Relaxed structures from a DFT study of interstitial Cl in amorphous In2O3

They can include metastable forms and reference structures, such as a clean host or a free molecule. Learned potentials proposed many of the starting structures, and made any amorphous part.

A periodic cell (ClIn72O108, charge -1), relaxed in r2SCAN:
181
Lattice="13.5936 0 0 0 13.5936 0 0 0 13.5936" pbc="T T T"
O 9.833 4.416 0.012
O 3.618 2.865 0.211
O 3.566 11.498 0.243
O 8.764 11.765 0.231
In 10.931 8.923 0.268
O 0.081 12.406 0.29
In 11.559 12.916 0.391
In 7.521 10.178 0.481
O 4.088 8.551 0.614
O 12.73 4.612 0.687
O 1.144 6.658 0.667
In 5.742 7.304 0.713
O 9.416 0.521 0.992
O 12.001 1.412 0.968
In 7.952 4.803 0.971
O 5.614 0.708 1.105
O 11.846 7.088 1.068
In 4.651 4.417 1.234
O 12.935 9.529 1.307
O 2.586 0.124 1.568
In 0.412 0.773 1.61
In 10.915 5.335 1.597
In 2.616 9.825 1.584
In 1.057 4.692 1.66
In 4.655 12.496 1.724
O 1.229 2.699 1.815
O 6.911 8.676 1.839
O 6.568 11.536 1.946
In 10.145 2.147 2.015
O 6.2 5.665 2.045
O 10.116 9.509 2.115
O 8.225 3.06 2.184
O 9.108 6.242 2.155
In 13.555 7.678 2.218
In 8.903 12.375 2.207
In 3.159 1.978 2.332
O 3.022 5.138 2.272
O 11.097 12.265 2.402
In 6.66 1.782 2.578
O 4.952 2.935 2.927
O 11.073 3.787 2.946
In 8.824 8.131 2.95
O 1.879 8.333 3.013
In 11.922 10.279 2.968
O 4.016 10.501 2.975
Cl 1.148 11.335 3.036
O 0.524 5.86 3.371
O 7.808 0.245 3.451
O 13.399 0.65 3.531
In 5.6 9.156 3.535
O 4.741 13.115 3.734
In 2.784 6.52 3.811
O 4.66 7.326 3.922
O 8.477 11.125 3.861
O 12.75 8.491 4.035
O 10.399 1.364 4.14
In 6.342 6.02 4.093
In 6.601 12.158 4.099
In 11.745 13.221 4.24
O 2.528 2.218 4.303
O 7.259 7.953 4.37
O 9.918 8.556 4.824
O 12.354 11.219 4.772
In 3.56 11.733 4.814
In 11.27 3.14 4.867
In 1.068 9.009 4.885
O 5.598 10.545 5.073
In 0.846 1.408 5.215
O 8.127 5.525 5.168
In 0.523 5.08 5.299
In 8.769 0.563 5.377
In 4.015 3.17 5.37
O 13.254 3.235 5.378
O 5.504 4.638 5.414
O 2.623 4.899 5.358
In 9.544 10.587 5.54
O 1.946 13.067 5.561
O 7.332 2.094 5.716
O 10.206 12.586 5.705
O 1.898 7.3 5.852
O 2.167 10.448 5.915
In 11.63 8.14 5.962
O 12.804 0.145 6.06
In 8.482 7.401 6.128
In 0.333 11.796 6.099
O 7.124 12.79 6.117
O 4.451 1.337 6.244
In 7.311 4.073 6.342
O 12.861 6.279 6.443
O 10.41 3.833 6.573
O 13.316 9.232 6.652
O 7.996 9.535 6.724
O 4.343 12.026 6.914
In 6.296 10.95 7.034
In 6.206 0.866 7.064
In 3.26 5.75 7.19
O 10.316 6.996 7.196
In 3.004 0.195 7.281
O 1.51 1.715 7.26
O 10.68 9.982 7.262
O 9.349 0.781 7.414
In 11.348 13.329 7.492
O 4.063 3.889 7.56
In 0.631 7.599 7.658
In 11.489 5.28 7.757
O 7.409 6.712 7.816
In 3.19 10.444 7.878
O 13.064 11.842 8.022
In 9.775 2.678 8.258
O 7.72 3.626 8.329
O 5.141 9.677 8.272
O 11.696 1.672 8.448
O 4.201 6.933 8.548
O 1.668 6.058 8.648
In 9.009 9.72 8.563
In 0.168 2.234 8.694
O 13.116 4.229 8.732
O 1.861 9.076 8.699
In 12.306 9.997 8.677
O 7.639 11.436 8.673
O 2.328 12.24 8.722
In 5.995 7.843 8.882
O 6.794 0.78 9.009
O 4 0.884 9.022
O 12.604 7.933 9
In 8.587 13.283 9.189
In 3.865 2.907 9.293
O 10.184 4.556 9.271
In 8.23 5.512 9.354
O 10.648 12.641 9.37
In 2.686 7.585 9.879
O 7.553 8.989 9.938
In 0.545 12.355 9.888
O 10.501 9.602 10.041
O 9.284 1.572 10.103
O 1.964 3.132 10.12
O 13.493 0.707 10.169
In 7.276 2.389 10.315
In 0.632 4.96 10.34
In 3.637 13.014 10.405
In 11.38 1.044 10.521
O 6.565 6.504 10.467
In 11.352 7.634 10.611
In 6.816 10.874 10.638
O 12.877 10.906 10.713
O 9.504 6.67 10.83
O 5.27 3.238 10.862
O 4.867 11.456 10.886
O 8.041 4.203 11.11
O 8.485 12.089 11.096
O 12.152 5.702 11.235
In 10.667 11.403 11.185
O 1.442 6.68 11.386
O 3.832 8.318 11.392
O 1.999 12.057 11.403
In 10.24 4.512 11.501
O 11.517 2.827 11.596
In 7.924 7.79 11.708
In 6.061 5.017 11.887
O 3.566 0.803 12.043
O 7.041 1.094 11.999
O 10.72 13.403 12.106
In 2.234 2.578 12.213
O 0.802 4.122 12.338
O 12.359 8.357 12.312
O 6.326 9.684 12.428
In 4.146 10.091 12.387
In 8.593 13.547 12.703
In 5.314 1.802 12.929
In 13.163 6.38 12.915
In 13.496 10.332 12.852
O 0.808 1.299 13.036
In 2.748 7.307 12.996
O 8.998 8.912 13.064
O 11.409 10.914 13.09
In 12.846 2.825 13.152
O 4.428 5.901 13.18
O 7.235 6.4 13.154
In 2.073 13.053 13.193
O 1.769 9.443 13.252
O 6.291 3.692 13.589

A periodic cell (ClIn72O108, charge -1), relaxed in HSE06:
181
Lattice="13.5936 0 0 0 13.5936 0 0 0 13.5936" pbc="T T T"
O 3.631 2.879 0.172
In 10.92 8.926 0.279
O 3.563 11.501 0.257
O 8.714 11.77 0.253
O 0.077 12.416 0.279
In 11.572 12.927 0.39
In 7.511 10.163 0.507
O 4.085 8.544 0.618
O 12.741 4.604 0.69
O 1.131 6.66 0.662
In 5.738 7.295 0.713
In 7.954 4.811 0.949
O 9.451 0.5 0.987
O 5.67 0.653 1.045
O 12.015 1.423 0.965
O 11.848 7.078 1.076
In 4.651 4.419 1.206
O 12.905 9.528 1.323
O 2.59 0.162 1.564
In 0.424 0.821 1.615
In 10.913 5.323 1.578
In 2.622 9.816 1.601
In 1.065 4.707 1.66
In 4.67 12.493 1.712
O 1.262 2.725 1.858
O 6.899 8.658 1.851
In 10.157 2.123 2.019
O 6.198 5.662 2.043
O 6.544 11.502 1.967
O 8.244 3.036 2.108
O 10.112 9.477 2.133
O 9.113 6.222 2.156
In 13.55 7.683 2.217
In 8.921 12.375 2.212
O 3.031 5.159 2.256
In 3.168 1.994 2.366
O 11.105 12.257 2.399
In 6.686 1.763 2.495
O 4.986 2.905 2.8
O 11.049 3.779 2.936
In 8.818 8.097 2.954
O 1.862 8.324 3.032
In 11.904 10.267 2.979
O 4.012 10.448 3.004
Cl 1.183 11.343 3.014
O 7.802 0.242 3.432
O 0.536 5.862 3.372
O 13.418 0.654 3.53
In 5.598 9.13 3.557
O 4.727 13.077 3.721
In 2.784 6.52 3.806
O 8.493 11.16 3.871
O 4.658 7.304 3.969
O 12.741 8.478 4.034
O 10.419 1.344 4.128
In 6.324 5.994 4.097
In 6.597 12.147 4.084
In 11.773 13.206 4.231
O 2.569 2.218 4.346
O 7.26 7.927 4.367
O 12.411 11.226 4.743
In 11.301 3.114 4.84
O 9.903 8.564 4.834
In 3.548 11.708 4.801
In 1.047 8.998 4.897
O 5.621 10.537 5.067
In 0.865 1.398 5.218
O 8.097 5.531 5.186
O 13.277 3.233 5.337
In 0.521 5.083 5.289
In 8.791 0.52 5.356
O 5.529 4.543 5.371
O 2.613 4.935 5.38
In 3.961 3.188 5.499
In 9.514 10.58 5.556
O 1.958 13.067 5.575
O 7.389 2.057 5.719
O 10.232 12.564 5.694
O 1.892 7.32 5.886
In 11.618 8.113 5.947
O 2.133 10.449 5.909
O 12.804 0.141 6.054
In 8.477 7.401 6.131
In 0.342 11.812 6.1
O 7.123 12.775 6.103
O 4.47 1.365 6.337
In 7.335 4.027 6.299
O 12.877 6.257 6.456
O 10.456 3.791 6.551
O 13.277 9.209 6.643
O 7.988 9.545 6.738
O 4.323 12.001 6.891
In 6.254 0.856 7.046
In 6.281 10.941 7.03
O 10.33 6.946 7.136
In 3.197 5.805 7.223
In 3.015 0.177 7.298
O 1.501 1.688 7.267
O 10.638 9.983 7.28
O 9.36 0.76 7.399
In 11.349 13.334 7.487
O 3.981 3.938 7.59
In 11.498 5.244 7.735
In 0.601 7.621 7.676
O 7.439 6.775 7.848
In 3.177 10.438 7.867
O 13.064 11.834 8.013
In 9.774 2.667 8.235
O 5.123 9.659 8.239
O 7.745 3.646 8.287
O 11.693 1.667 8.445
O 4.189 6.933 8.588
In 8.976 9.745 8.584
In 0.163 2.223 8.692
O 1.634 6.094 8.671
O 1.868 9.07 8.69
In 12.261 10.019 8.668
O 7.611 11.45 8.684
O 2.328 12.223 8.732
O 13.127 4.211 8.752
In 5.986 7.85 8.895
O 6.815 0.808 8.992
O 12.585 7.979 9.012
O 3.961 0.877 9.055
O 10.19 4.554 9.246
In 8.589 13.287 9.186
In 3.873 2.897 9.298
In 8.238 5.514 9.333
O 10.644 12.647 9.362
In 2.67 7.606 9.898
In 0.54 12.352 9.888
O 7.529 9.014 9.966
O 10.478 9.624 10.049
O 9.29 1.576 10.073
O 1.993 3.144 10.14
O 13.475 0.7 10.152
In 7.295 2.394 10.318
In 0.643 4.955 10.35
In 3.625 13.01 10.429
In 11.37 1.051 10.514
O 6.579 6.51 10.464
In 11.357 7.656 10.62
In 6.819 10.899 10.668
O 12.869 10.921 10.716
O 5.301 3.253 10.823
O 9.516 6.687 10.799
O 4.869 11.466 10.898
O 8.055 4.214 11.074
O 8.488 12.106 11.096
O 12.154 5.721 11.241
In 10.686 11.42 11.181
O 1.455 6.673 11.396
O 3.784 8.364 11.413
O 1.979 12.102 11.413
In 10.249 4.527 11.473
O 11.496 2.824 11.602
In 7.949 7.781 11.702
In 6.068 5.026 11.87
O 7.07 1.119 12.008
O 3.572 0.805 12.053
O 10.722 13.408 12.105
In 2.238 2.583 12.217
O 0.788 4.107 12.322
O 12.337 8.36 12.33
In 4.174 10.105 12.412
O 6.321 9.73 12.452
In 8.592 13.538 12.713
In 5.318 1.801 12.92
In 13.15 6.387 12.923
In 13.483 10.345 12.886
In 2.741 7.322 13.004
O 0.813 1.325 13.059
In 12.839 2.835 13.134
O 7.225 6.413 13.145
O 8.986 8.896 13.086
O 11.397 10.922 13.094
O 4.432 5.917 13.17
In 2.069 13.066 13.21
O 1.735 9.447 13.3
O 6.295 3.71 13.555
O 9.829 4.485 13.563
